Relaxed structures from a DFT study of interstitial B inside the layer in free-standing monolayer 2H-WSe2

They can include metastable forms and reference structures, such as a clean host or a free molecule. Learned potentials proposed many of the starting structures, and made any amorphous part.

A slab (BSe72W36, charge +2, net moment 1 μB), relaxed in r2SCAN+rVV10:
109
Lattice="19.7951 0 0 -9.8975 17.143 0 0 0 19" pbc="T T F"
Se 6.516 13.285 7.732
Se 0.014 1.903 7.808
Se 3.319 1.915 7.822
Se 6.615 1.914 7.804
Se 9.911 1.912 7.803
Se 13.208 1.902 7.816
Se 16.507 1.875 7.829
Se -1.651 4.742 7.821
Se 1.654 4.754 7.809
Se 4.961 4.767 7.802
Se 8.261 4.768 7.803
Se 11.554 4.765 7.807
Se 14.847 4.752 7.813
Se -3.309 7.613 7.807
Se -0.01 7.608 7.8
Se 3.292 7.609 7.796
Se 6.605 7.619 7.801
Se 9.901 7.629 7.816
Se 13.189 7.624 7.813
Se -4.966 10.484 7.821
Se -1.663 10.472 7.801
Se 1.635 10.467 7.794
Se 4.932 10.456 7.807
Se 8.248 10.484 7.823
Se 11.527 10.5 7.83
Se -6.592 13.346 7.809
Se -3.303 13.34 7.81
Se -0.012 13.331 7.796
Se 3.274 13.328 7.807
Se -8.21 16.212 7.837
Se -4.929 16.202 7.822
Se -1.638 16.198 7.802
Se 1.653 16.195 7.801
Se 4.956 16.186 7.823
Se 9.879 13.377 7.897
Se 8.277 16.151 7.897
W 3.333 0.019 9.499
W 6.622 0.012 9.476
W 9.907 0.007 9.47
W 0.089 0.075 9.539
W -1.63 2.83 9.493
W 1.659 2.858 9.49
W 4.972 2.871 9.476
W 8.263 2.865 9.471
W 11.554 2.861 9.475
W 14.856 2.85 9.486
W 0.003 5.708 9.474
W 3.306 5.712 9.469
W 6.609 5.718 9.47
W 9.905 5.718 9.475
W 13.198 5.714 9.478
W 16.491 5.708 9.477
W -1.657 8.566 9.468
W 1.641 8.564 9.464
W 4.942 8.552 9.467
W 8.241 8.574 9.481
W 11.547 8.583 9.487
W 14.839 8.569 9.478
W -3.303 11.433 9.474
W -0.01 11.424 9.464
W 3.278 11.416 9.466
W 6.572 11.431 9.482
W 9.878 11.434 9.497
W -6.612 11.458 9.493
W 8.003 14.144 9.516
W -8.138 14.324 9.539
W -4.943 14.293 9.49
W -1.648 14.292 9.469
W 1.629 14.289 9.467
W 4.939 14.261 9.482
W 3.298 17.135 9.481
W 6.594 17.122 9.497
B 9.724 15.137 10.396
Se 6.622 1.918 11.143
Se 9.907 1.909 11.14
Se 13.196 1.903 11.146
Se -1.649 4.76 11.141
Se 1.66 4.775 11.143
Se 4.962 4.775 11.14
Se 8.257 4.767 11.14
Se 11.551 4.764 11.144
Se 14.846 4.761 11.147
Se -3.301 7.617 11.141
Se -0.006 7.616 11.135
Se 3.289 7.613 11.134
Se 6.592 7.614 11.142
Se 9.896 7.619 11.146
Se 13.197 7.619 11.148
Se 4.918 10.446 11.133
Se -4.949 10.476 11.141
Se -1.654 10.471 11.135
Se 1.633 10.466 11.133
Se -3.282 13.335 11.143
Se -0.009 13.327 11.134
Se 3.258 13.321 11.132
Se -1.631 16.195 11.14
Se 1.643 16.187 11.142
Se 3.335 1.942 11.155
Se 16.5 1.897 11.158
Se 0.022 1.954 11.201
Se 8.222 10.468 11.153
Se 11.543 10.483 11.158
Se -6.544 13.327 11.201
Se 6.468 13.257 11.243
Se -4.899 16.202 11.155
Se 4.929 16.172 11.152
Se 9.885 13.305 11.267
Se 8.218 16.194 11.268
Se -8.117 16.266 11.267

A slab (BSe72W36, charge +2, net moment 1 μB), relaxed in r2SCAN+rVV10:
109
Lattice="19.7951 0 0 -9.8975 17.143 0 0 0 19" pbc="T T F"
Se 0.001 1.91 7.747
Se 3.297 1.894 7.749
Se 6.597 1.903 7.741
Se 9.898 1.905 7.735
Se 13.199 1.903 7.741
Se 16.499 1.894 7.749
Se 4.95 4.759 7.74
Se 8.249 4.761 7.736
Se 11.547 4.761 7.735
Se 14.846 4.758 7.74
Se -3.3 7.617 7.743
Se 0.001 7.617 7.743
Se 3.302 7.617 7.743
Se 6.602 7.619 7.74
Se 9.898 7.621 7.741
Se 13.194 7.619 7.74
Se -1.65 10.476 7.743
Se 1.652 10.476 7.743
Se 8.256 10.483 7.75
Se 11.54 10.483 7.749
Se -6.593 13.33 7.747
Se 0.001 13.335 7.743
Se 6.594 13.33 7.747
Se -4.958 16.193 7.75
Se -1.651 16.192 7.74
Se 1.652 16.192 7.74
Se 4.959 16.193 7.749
Se -1.649 4.754 7.751
Se 1.65 4.754 7.751
Se -4.954 10.479 7.751
Se 4.955 10.479 7.752
Se -3.305 13.336 7.751
Se 3.306 13.336 7.751
Se 9.898 13.353 7.784
Se -8.265 16.18 7.783
Se 8.266 16.18 7.784
W 6.598 0 9.411
W 9.898 0.003 9.405
W 13.198 0 9.411
W 1.645 2.844 9.423
W 18.151 2.843 9.423
W 4.95 2.856 9.411
W 8.25 2.857 9.404
W 11.546 2.857 9.404
W 14.846 2.856 9.41
W 0.001 5.714 9.412
W 3.305 5.711 9.41
W 6.602 5.712 9.405
W 9.898 5.712 9.404
W 13.194 5.712 9.405
W 16.491 5.711 9.409
W -1.65 8.57 9.409
W 1.651 8.57 9.409
W 4.954 8.567 9.41
W 8.249 8.571 9.411
W 11.547 8.571 9.411
W 14.842 8.568 9.41
W -3.298 11.428 9.413
W 0.001 11.429 9.409
W 3.299 11.428 9.413
W 6.607 11.439 9.423
W 9.898 11.432 9.414
W 13.188 11.439 9.423
W -4.962 14.287 9.423
W -1.649 14.291 9.41
W 1.65 14.291 9.41
W 4.963 14.287 9.423
W -6.603 17.14 9.414
W 6.603 17.14 9.414
W 0.001 0.039 9.453
W -8.212 14.266 9.453
W 8.213 14.265 9.453
B 9.898 15.238 10.841
Se 0.001 1.937 11.115
Se 3.308 1.909 11.084
Se 6.605 1.908 11.074
Se 9.898 1.907 11.072
Se 13.191 1.908 11.074
Se 16.489 1.909 11.084
Se -1.653 4.766 11.077
Se 1.654 4.766 11.078
Se 4.955 4.763 11.076
Se 8.251 4.76 11.072
Se 11.545 4.76 11.072
Se 14.841 4.762 11.075
Se -3.3 7.617 11.075
Se 0.001 7.621 11.077
Se 3.301 7.617 11.075
Se 6.601 7.613 11.076
Se 9.898 7.611 11.074
Se 13.196 7.613 11.076
Se -4.946 10.47 11.078
Se -1.647 10.474 11.077
Se 1.648 10.474 11.077
Se 4.947 10.47 11.078
Se 8.248 10.466 11.085
Se 11.548 10.466 11.085
Se -6.569 13.316 11.115
Se -3.293 13.334 11.078
Se 0.001 13.334 11.075
Se 3.294 13.334 11.078
Se 6.57 13.316 11.116
Se -4.94 16.194 11.084
Se -1.645 16.194 11.076
Se 1.646 16.194 11.076
Se 4.941 16.194 11.084
Se 9.897 13.272 11.264
Se -8.195 16.22 11.265
Se 8.195 16.22 11.264

A slab (BSe72W36, charge +2, net moment 1 μB), relaxed in r2SCAN+rVV10:
109
Lattice="19.7951 0 0 -9.8975 17.143 0 0 0 19" pbc="T T F"
Se 0.001 2.135 7.708
Se 3.271 1.932 7.84
Se 6.584 1.894 7.838
Se 9.899 1.887 7.832
Se 13.213 1.894 7.838
Se 16.526 1.932 7.84
Se 8.243 4.736 7.831
Se 11.554 4.736 7.831
Se -1.665 4.85 7.83
Se 1.667 4.85 7.83
Se 4.946 4.761 7.829
Se 14.852 4.761 7.829
Se 6.594 7.589 7.829
Se 9.899 7.568 7.829
Se 13.203 7.589 7.829
Se -3.299 7.651 7.827
Se 0.001 7.668 7.828
Se 3.301 7.651 7.827
Se 8.232 10.402 7.83
Se 11.565 10.402 7.83
Se -4.947 10.462 7.828
Se -1.653 10.504 7.829
Se 1.655 10.504 7.829
Se 4.949 10.462 7.828
Se 9.899 13.16 7.783
Se -6.599 13.287 7.81
Se -3.313 13.343 7.84
Se 0.001 13.347 7.833
Se 3.316 13.343 7.84
Se 6.602 13.287 7.81
Se -4.989 16.185 7.833
Se -1.663 16.194 7.833
Se 1.665 16.194 7.833
Se 4.991 16.185 7.833
Se -8.308 16.195 7.892
Se 8.31 16.195 7.891
W 3.279 0.02 9.5
W 16.518 0.02 9.5
W 0.001 0.453 9.501
W 8.247 2.839 9.5
W 11.551 2.839 9.5
W 4.933 2.862 9.5
W 14.864 2.862 9.5
W -1.619 2.953 9.5
W 1.621 2.953 9.5
W 6.594 5.694 9.5
W 9.899 5.674 9.5
W 13.203 5.694 9.5
W -3.317 5.759 9.5
W 0.001 5.776 9.5
W 3.319 5.759 9.5
W 8.247 8.515 9.5
W 11.55 8.515 9.5
W -1.651 8.607 9.5
W 1.653 8.607 9.5
W 4.955 8.564 9.5
W 14.843 8.564 9.5
W 9.899 11.319 9.5
W -3.31 11.433 9.5
W 0.001 11.445 9.5
W 3.312 11.433 9.5
W 6.596 11.392 9.5
W 13.201 11.392 9.5
W 8.282 14.103 9.501
W 11.516 14.103 9.501
W -4.989 14.275 9.5
W -1.653 14.296 9.5
W 1.655 14.296 9.5
W 4.992 14.276 9.5
B 9.9 15.6 9.512
W -3.327 17.129 9.5
W 0.001 17.131 9.5
W 3.329 17.129 9.5
Se -8.307 16.195 11.112
Se 8.309 16.195 11.112
Se 3.271 1.933 11.16
Se 6.584 1.895 11.163
Se 9.899 1.887 11.168
Se 13.213 1.895 11.163
Se 16.527 1.933 11.16
Se 8.243 4.736 11.169
Se 11.554 4.736 11.169
Se 4.946 4.761 11.171
Se 14.852 4.761 11.171
Se -1.665 4.85 11.169
Se 1.667 4.85 11.169
Se 6.594 7.59 11.171
Se 9.899 7.568 11.171
Se 13.203 7.589 11.171
Se -3.299 7.651 11.173
Se 0.001 7.668 11.171
Se 3.301 7.651 11.173
Se 8.232 10.401 11.17
Se 11.565 10.401 11.17
Se -4.946 10.461 11.171
Se -1.653 10.503 11.17
Se 1.655 10.504 11.17
Se 4.949 10.461 11.171
Se 9.899 13.158 11.219
Se -6.599 13.286 11.191
Se -3.313 13.342 11.16
Se 0.001 13.347 11.167
Se 3.315 13.342 11.16
Se 6.601 13.286 11.191
Se -4.989 16.185 11.168
Se -1.663 16.193 11.168
Se 1.665 16.193 11.168
Se 4.991 16.185 11.168
Se 0.001 2.137 11.292

A slab (BSe72W36, net moment 1 μB), relaxed in r2SCAN+rVV10:
109
Lattice="19.7951 0 0 -9.8975 17.143 0 0 0 19" pbc="T T F"
Se 0.002 2.088 7.725
Se 3.283 1.924 7.842
Se 6.589 1.898 7.839
Se 9.9 1.897 7.835
Se 13.21 1.898 7.839
Se 16.516 1.922 7.842
Se 8.248 4.747 7.834
Se 11.551 4.746 7.834
Se -1.659 4.822 7.835
Se 1.662 4.823 7.834
Se 4.948 4.764 7.832
Se 14.85 4.764 7.832
Se -3.297 7.637 7.83
Se 3.299 7.637 7.83
Se 6.594 7.6 7.832
Se 9.899 7.593 7.834
Se 13.204 7.6 7.832
Se 0.001 7.651 7.83
Se 8.234 10.433 7.835
Se 11.563 10.434 7.835
Se -4.938 10.461 7.833
Se -1.647 10.489 7.832
Se 1.649 10.488 7.832
Se 4.939 10.459 7.833
Se 9.898 13.227 7.83
Se -6.554 13.281 7.779
Se -3.297 13.335 7.84
Se 0.001 13.339 7.832
Se 3.298 13.335 7.84
Se 6.554 13.278 7.778
Se -4.966 16.185 7.839
Se -1.653 16.191 7.835
Se 1.656 16.191 7.835
Se 4.97 16.184 7.838
Se -8.278 16.196 7.882
Se 8.284 16.193 7.884
W 3.293 0.013 9.5
W 16.506 0.011 9.5
W 0.003 0.372 9.5
W 8.247 2.846 9.5
W 11.552 2.846 9.5
W -1.622 2.923 9.5
W 1.627 2.924 9.5
W 4.94 2.866 9.5
W 14.859 2.865 9.5
W -3.31 5.744 9.5
W 3.313 5.744 9.5
W 6.599 5.701 9.5
W 9.899 5.693 9.5
W 13.2 5.701 9.5
W 0.002 5.76 9.5
W 8.243 8.538 9.5
W 11.555 8.538 9.5
W -4.946 8.563 9.5
W -1.649 8.59 9.5
W 1.651 8.59 9.5
W 4.948 8.563 9.5
W -6.58 11.41 9.5
W -3.297 11.426 9.5
W 0.001 11.438 9.5
W 3.298 11.425 9.5
W 6.581 11.408 9.5
W 9.898 11.35 9.5
W -8.145 14.147 9.5
W 8.142 14.141 9.5
W -4.968 14.265 9.5
W -1.645 14.289 9.5
W 1.646 14.289 9.5
W 4.97 14.264 9.5
B 9.889 15.465 9.5
W -3.308 17.133 9.5
W 0.002 17.139 9.5
W 3.312 17.132 9.5
Se -8.278 16.196 11.118
Se 8.284 16.193 11.116
Se 3.283 1.924 11.158
Se 6.589 1.898 11.161
Se 9.9 1.897 11.165
Se 13.21 1.898 11.161
Se 16.516 1.922 11.158
Se 8.248 4.747 11.166
Se 11.551 4.746 11.166
Se -1.659 4.822 11.165
Se 1.662 4.823 11.166
Se 4.948 4.764 11.168
Se 14.85 4.764 11.168
Se -3.297 7.637 11.17
Se 3.299 7.637 11.17
Se 6.594 7.6 11.168
Se 9.899 7.593 11.166
Se 13.204 7.6 11.168
Se 0.001 7.651 11.17
Se 8.234 10.433 11.165
Se 11.563 10.434 11.165
Se -4.938 10.461 11.167
Se -1.647 10.489 11.168
Se 1.649 10.488 11.168
Se 4.939 10.459 11.167
Se 9.898 13.227 11.17
Se -6.554 13.281 11.221
Se -3.297 13.335 11.16
Se 0.001 13.339 11.168
Se 3.298 13.335 11.16
Se 6.554 13.278 11.222
Se -4.966 16.185 11.161
Se -1.653 16.191 11.165
Se 1.656 16.191 11.165
Se 4.97 16.184 11.161
Se 0.002 2.088 11.275

A slab (BSe72W36, net moment 1 μB), relaxed in r2SCAN+rVV10:
109
Lattice="19.7951 0 0 -9.8975 17.143 0 0 0 19" pbc="T T F"
Se 0.028 2.042 7.747
Se 6.493 13.241 7.746
Se 3.314 1.939 7.837
Se 6.611 1.908 7.836
Se 9.912 1.901 7.835
Se 13.217 1.893 7.84
Se 16.524 1.902 7.84
Se -1.652 4.793 7.839
Se 1.665 4.809 7.832
Se 4.96 4.771 7.832
Se 8.259 4.756 7.834
Se 11.558 4.752 7.835
Se 14.854 4.758 7.834
Se -3.302 7.629 7.831
Se -0.007 7.635 7.831
Se 3.291 7.624 7.829
Se 6.596 7.606 7.832
Se 9.901 7.607 7.836
Se 13.2 7.61 7.834
Se 4.916 10.439 7.832
Se 8.226 10.447 7.837
Se -4.951 10.473 7.838
Se -1.658 10.481 7.832
Se 1.632 10.474 7.831
Se 11.549 10.462 7.838
Se -6.562 13.313 7.787
Se -3.297 13.337 7.838
Se -0.009 13.331 7.831
Se 3.271 13.32 7.839
Se 9.886 13.277 7.85
Se -8.204 16.229 7.849
Se -4.934 16.197 7.838
Se -1.639 16.192 7.834
Se 1.657 16.186 7.834
Se 4.965 16.167 7.84
Se 8.294 16.164 7.895
W 3.333 0.036 9.5
W 6.614 0.002 9.5
W 0.053 0.289 9.5
W 11.562 2.849 9.5
W -1.609 2.884 9.5
W 1.654 2.915 9.5
W 4.964 2.875 9.5
W 8.262 2.855 9.5
W 14.869 2.855 9.5
W -3.305 5.731 9.5
W 0.005 5.742 9.5
W 3.313 5.735 9.5
W 6.608 5.709 9.5
W 9.907 5.704 9.5
W 13.204 5.706 9.5
W 4.938 8.55 9.5
W -1.655 8.58 9.5
W 1.642 8.576 9.5
W 8.24 8.55 9.5
W 11.553 8.558 9.5
W 14.846 8.568 9.5
W -6.594 11.439 9.5
W -3.302 11.43 9.5
W -0.011 11.429 9.5
W 3.278 11.411 9.5
W 6.55 11.397 9.5
W 9.884 11.382 9.5
W 8.021 14.095 9.5
W -8.142 14.226 9.5
W 4.945 14.237 9.5
W -4.955 14.278 9.5
W -1.646 14.289 9.5
W 1.632 14.283 9.5
B 9.678 15.363 9.5
W 0.011 17.141 9.5
W 3.313 17.124 9.5
W 6.607 17.138 9.5
Se 8.294 16.164 11.105
Se 3.314 1.939 11.163
Se 6.611 1.908 11.164
Se 9.912 1.901 11.166
Se 13.217 1.893 11.16
Se 16.524 1.902 11.16
Se -1.652 4.793 11.161
Se 1.665 4.809 11.168
Se 4.96 4.771 11.168
Se 8.259 4.756 11.166
Se 11.558 4.752 11.166
Se 14.854 4.758 11.166
Se -3.302 7.629 11.169
Se -0.007 7.635 11.169
Se 3.291 7.624 11.171
Se 6.596 7.606 11.168
Se 9.901 7.607 11.164
Se 13.2 7.61 11.166
Se 4.916 10.439 11.168
Se 8.226 10.447 11.163
Se -4.951 10.473 11.163
Se -1.658 10.481 11.168
Se 1.632 10.474 11.169
Se 11.549 10.462 11.162
Se -6.562 13.313 11.213
Se -3.297 13.337 11.163
Se -0.009 13.331 11.169
Se 3.271 13.32 11.161
Se 9.886 13.277 11.15
Se -8.203 16.229 11.151
Se -4.934 16.197 11.162
Se -1.639 16.192 11.166
Se 1.657 16.186 11.166
Se 4.965 16.167 11.16
Se 0.028 2.042 11.253
Se 6.493 13.241 11.254

A slab (BSe72W36, net moment 1 μB), relaxed in r2SCAN+rVV10:
109
Lattice="19.7951 0 0 -9.8975 17.143 0 0 0 19" pbc="T T F"
Se -6.442 13.241 7.725
Se 3.281 1.892 7.839
Se 6.584 1.899 7.84
Se 9.881 1.911 7.835
Se 13.172 1.918 7.836
Se 16.464 1.941 7.837
Se -0.027 1.974 7.778
Se -1.661 4.782 7.834
Se 1.65 4.765 7.841
Se 4.944 4.759 7.835
Se 8.239 4.766 7.835
Se 11.533 4.772 7.835
Se 14.831 4.777 7.834
Se -3.285 7.612 7.831
Se 0.01 7.616 7.833
Se 3.303 7.618 7.833
Se 6.599 7.624 7.836
Se 9.895 7.632 7.84
Se 13.198 7.62 7.833
Se -4.903 10.436 7.835
Se -1.623 10.461 7.831
Se 1.659 10.47 7.834
Se 4.949 10.476 7.842
Se 8.25 10.496 7.84
Se 11.57 10.482 7.843
Se -3.243 13.313 7.835
Se 0.014 13.325 7.831
Se 3.28 13.334 7.835
Se 6.532 13.324 7.782
Se -4.945 16.166 7.842
Se -1.651 16.188 7.833
Se 1.629 16.196 7.834
Se 4.903 16.2 7.838
Se 8.153 16.245 7.831
Se 9.915 13.357 7.883
Se -8.266 16.16 7.884
W 9.883 0.006 9.501
W 13.163 0.012 9.502
W 16.427 0.041 9.502
W -0.074 0.167 9.501
W -1.66 2.885 9.501
W 1.619 2.852 9.5
W 4.932 2.854 9.5
W 8.234 2.861 9.501
W 11.527 2.868 9.501
W 14.818 2.881 9.501
W -0.004 5.719 9.501
W 3.302 5.718 9.501
W 6.593 5.717 9.501
W 9.887 5.722 9.501
W 13.184 5.723 9.501
W 16.488 5.722 9.501
W -4.931 8.546 9.501
W -1.635 8.563 9.501
W 1.657 8.568 9.501
W 4.948 8.568 9.501
W 8.243 8.586 9.501
W 11.558 8.576 9.501
W -6.53 11.416 9.501
W -3.261 11.406 9.501
W 0.015 11.421 9.501
W 3.295 11.43 9.502
W 9.911 11.429 9.501
W 6.589 11.457 9.502
W -7.928 14.098 9.5
W -4.907 14.23 9.5
W -1.619 14.282 9.501
W 1.64 14.289 9.502
W 4.924 14.282 9.502
W 8.077 14.269 9.503
B 10.101 15.14 9.501
W -6.596 17.13 9.5
W -3.3 17.129 9.5
Se 9.917 13.356 11.12
Se -8.266 16.16 11.115
Se 3.281 1.891 11.162
Se 6.584 1.899 11.161
Se 9.881 1.911 11.167
Se 13.172 1.919 11.167
Se 16.464 1.941 11.166
Se -0.027 1.974 11.223
Se -1.661 4.782 11.168
Se 1.65 4.764 11.16
Se 4.944 4.758 11.166
Se 8.239 4.766 11.166
Se 11.533 4.772 11.167
Se 14.831 4.777 11.169
Se -3.285 7.612 11.172
Se 0.01 7.616 11.169
Se 3.302 7.617 11.169
Se 6.599 7.623 11.166
Se 9.896 7.632 11.162
Se 13.198 7.62 11.169
Se -4.903 10.437 11.166
Se -1.624 10.461 11.171
Se 1.658 10.47 11.17
Se 4.949 10.475 11.162
Se 8.251 10.495 11.163
Se 11.571 10.482 11.159
Se -3.244 13.313 11.166
Se 0.013 13.325 11.172
Se 3.279 13.334 11.169
Se 6.531 13.323 11.222
Se -4.946 16.166 11.158
Se -1.652 16.188 11.169
Se 1.629 16.196 11.169
Se 4.903 16.201 11.166
Se 8.154 16.246 11.172
Se -6.443 13.241 11.275

A slab (BSe72W36, net moment 1 μB), relaxed in r2SCAN+rVV10:
109
Lattice="19.7951 0 0 -9.8975 17.143 0 0 0 19" pbc="T T F"
Se 0.001 2.09 7.725
Se 3.282 1.924 7.842
Se 6.588 1.899 7.84
Se 9.898 1.898 7.835
Se 13.209 1.899 7.839
Se 16.515 1.925 7.842
Se 8.247 4.748 7.835
Se 11.55 4.748 7.835
Se -1.66 4.824 7.835
Se 1.662 4.824 7.835
Se 4.948 4.765 7.832
Se 14.849 4.766 7.832
Se -3.297 7.638 7.83
Se 3.299 7.639 7.83
Se 6.594 7.602 7.833
Se 9.899 7.594 7.834
Se 13.203 7.602 7.833
Se 0.001 7.653 7.83
Se 8.235 10.435 7.835
Se 11.563 10.434 7.835
Se -4.937 10.461 7.833
Se -1.647 10.49 7.832
Se 1.649 10.49 7.832
Se 4.94 10.462 7.833
Se 9.899 13.228 7.829
Se -6.552 13.28 7.778
Se -3.296 13.336 7.84
Se 0.001 13.34 7.832
Se 3.299 13.337 7.84
Se 6.556 13.281 7.778
Se -4.967 16.185 7.839
Se -1.653 16.192 7.835
Se 1.655 16.192 7.835
Se 4.969 16.186 7.839
Se -8.28 16.195 7.884
Se 8.281 16.197 7.882
W 3.292 0.013 9.5
W 16.506 0.014 9.5
W 0 0.374 9.5
W 8.246 2.847 9.5
W 11.551 2.847 9.5
W -1.624 2.926 9.5
W 1.625 2.925 9.5
W 4.938 2.867 9.5
W 14.858 2.867 9.5
W -3.311 5.746 9.5
W 3.312 5.746 9.5
W 6.598 5.703 9.5
W 9.898 5.695 9.5
W 13.199 5.703 9.5
W 0.001 5.762 9.5
W 8.243 8.539 9.5
W 11.555 8.539 9.5
W -4.945 8.564 9.5
W -1.649 8.591 9.5
W 1.651 8.592 9.5
W 4.948 8.565 9.5
W -6.579 11.41 9.5
W -3.296 11.427 9.5
W 0.001 11.44 9.5
W 3.299 11.428 9.5
W 6.582 11.411 9.5
W 9.899 11.352 9.5
W -8.141 14.144 9.5
W 8.145 14.146 9.5
W -4.968 14.265 9.5
W -1.644 14.29 9.5
W 1.647 14.29 9.5
W 4.97 14.266 9.5
B 9.903 15.467 9.502
W -3.309 17.134 9.5
W 0.001 17.14 9.5
W 3.311 17.134 9.5
Se -8.281 16.195 11.116
Se 8.281 16.196 11.118
Se 3.282 1.924 11.158
Se 6.588 1.899 11.161
Se 9.898 1.898 11.166
Se 13.209 1.899 11.161
Se 16.515 1.925 11.158
Se 8.247 4.748 11.166
Se 11.55 4.748 11.166
Se -1.66 4.824 11.166
Se 1.661 4.824 11.166
Se 4.947 4.766 11.168
Se 14.849 4.766 11.168
Se -3.297 7.638 11.171
Se 3.299 7.639 11.171
Se 6.594 7.602 11.168
Se 9.899 7.594 11.166
Se 13.203 7.602 11.168
Se 0.001 7.653 11.17
Se 8.235 10.435 11.164
Se 11.563 10.434 11.164
Se -4.937 10.461 11.167
Se -1.647 10.49 11.168
Se 1.649 10.49 11.168
Se 4.94 10.462 11.167
Se 9.899 13.228 11.17
Se -6.553 13.28 11.222
Se -3.297 13.336 11.16
Se 0.001 13.34 11.168
Se 3.299 13.337 11.16
Se 6.556 13.281 11.221
Se -4.967 16.185 11.162
Se -1.653 16.192 11.166
Se 1.655 16.192 11.166
Se 4.969 16.186 11.161
Se 0.001 2.09 11.275

A slab (BSe72W36, charge +1), relaxed in r2SCAN+rVV10:
109
Lattice="19.7951 0 0 -9.8975 17.143 0 0 0 19" pbc="T T F"
Se 0.001 2.133 7.713
Se 3.275 1.93 7.841
Se 6.582 1.894 7.839
Se 9.899 1.89 7.833
Se 13.215 1.894 7.839
Se 16.522 1.93 7.841
Se 8.246 4.734 7.832
Se 11.551 4.734 7.832
Se -1.663 4.847 7.831
Se 1.665 4.847 7.831
Se 4.946 4.763 7.829
Se 14.851 4.763 7.829
Se -3.301 7.648 7.828
Se 3.303 7.648 7.828
Se 6.592 7.588 7.83
Se 9.899 7.57 7.828
Se 13.205 7.588 7.83
Se 0.001 7.668 7.827
Se 8.233 10.401 7.832
Se 11.564 10.401 7.832
Se -4.946 10.463 7.828
Se -1.651 10.501 7.832
Se 1.653 10.501 7.832
Se 4.948 10.463 7.828
Se 9.899 13.164 7.787
Se -6.598 13.287 7.814
Se -3.314 13.341 7.841
Se 0.001 13.348 7.833
Se 3.317 13.341 7.841
Se 6.601 13.287 7.815
Se -4.988 16.188 7.836
Se -1.66 16.192 7.835
Se 1.662 16.192 7.835
Se 4.99 16.188 7.836
Se -8.309 16.195 7.896
Se 8.311 16.196 7.896
W 3.277 0.019 9.501
W 16.52 0.019 9.501
W 0.001 0.449 9.503
W 8.245 2.836 9.5
W 11.552 2.837 9.5
W 4.933 2.866 9.5
W 14.865 2.866 9.5
W -1.626 2.951 9.5
W 1.628 2.951 9.5
W 6.597 5.691 9.499
W 9.899 5.678 9.499
W 13.2 5.691 9.499
W -3.315 5.756 9.499
W 0.001 5.779 9.499
W 3.317 5.755 9.499
W 8.247 8.513 9.499
W 11.55 8.513 9.499
W -1.652 8.602 9.499
W 1.654 8.602 9.499
W 4.954 8.568 9.499
W 14.843 8.568 9.499
W 9.898 11.321 9.501
W -3.309 11.431 9.5
W 0.001 11.449 9.499
W 3.312 11.431 9.499
W 6.596 11.387 9.5
W 13.201 11.388 9.5
W 8.281 14.104 9.504
W 11.517 14.104 9.504
W -4.987 14.278 9.501
W -1.655 14.292 9.5
W 1.657 14.292 9.5
W 4.989 14.278 9.501
B 9.9 15.598 9.535
W -3.323 17.129 9.5
W 0.001 17.136 9.5
W 3.325 17.129 9.5
Se -8.307 16.196 11.115
Se 8.308 16.197 11.115
Se 3.274 1.932 11.16
Se 6.583 1.895 11.161
Se 9.898 1.89 11.167
Se 13.214 1.895 11.161
Se 16.523 1.932 11.16
Se 8.245 4.735 11.167
Se 11.552 4.735 11.167
Se -1.663 4.848 11.167
Se 1.665 4.848 11.167
Se 4.946 4.764 11.169
Se 14.851 4.764 11.169
Se -3.301 7.648 11.17
Se 3.303 7.648 11.169
Se 6.592 7.588 11.168
Se 9.899 7.57 11.17
Se 13.205 7.588 11.168
Se 0.001 7.669 11.17
Se 8.232 10.399 11.168
Se 11.565 10.399 11.168
Se -4.945 10.462 11.171
Se -1.651 10.501 11.167
Se 1.653 10.501 11.167
Se 4.947 10.462 11.171
Se 9.899 13.157 11.219
Se -6.595 13.284 11.189
Se -3.314 13.34 11.159
Se 0.001 13.348 11.167
Se 3.316 13.34 11.159
Se 6.598 13.284 11.188
Se -4.986 16.187 11.166
Se -1.66 16.192 11.165
Se 1.662 16.192 11.165
Se 4.988 16.187 11.166
Se 0.001 2.14 11.287
